Relaxed structures from a DFT study of gaseous IrO4; name: iridium tetroxide

They can include metastable forms and fragments. An ion may have rearranged or come apart. Learned potentials proposed many of the starting structures.

The neutral form of IrO4 (1 Ir and 4 O atoms, doublet), relaxed in ωB97X-D3(BJ):
5
pbc="F F F"
Ir 0 0 0
O 0.55 -1.357 -0.873
O 0.838 1.446 -0.333
O 0.235 -0.342 1.653
O -1.624 0.253 -0.448

The cation of IrO4 (1 Ir and 4 O atoms, charge +1, singlet), relaxed in ωB97X-D3(BJ):
5
pbc="F F F"
Ir 0 0 0
O 0.59 -1.315 -0.841
O 0.844 1.369 -0.445
O 0.184 -0.259 1.638
O -1.618 0.205 -0.353

The anion of IrO4 (1 Ir and 4 O atoms, charge -1, triplet), relaxed in ωB97X-D3(BJ):
5
pbc="F F F"
Ir 0 0 0
O 0.609 -1.355 -0.924
O 0.899 1.442 -0.418
O 0.185 -0.328 1.709
O -1.693 0.242 -0.367
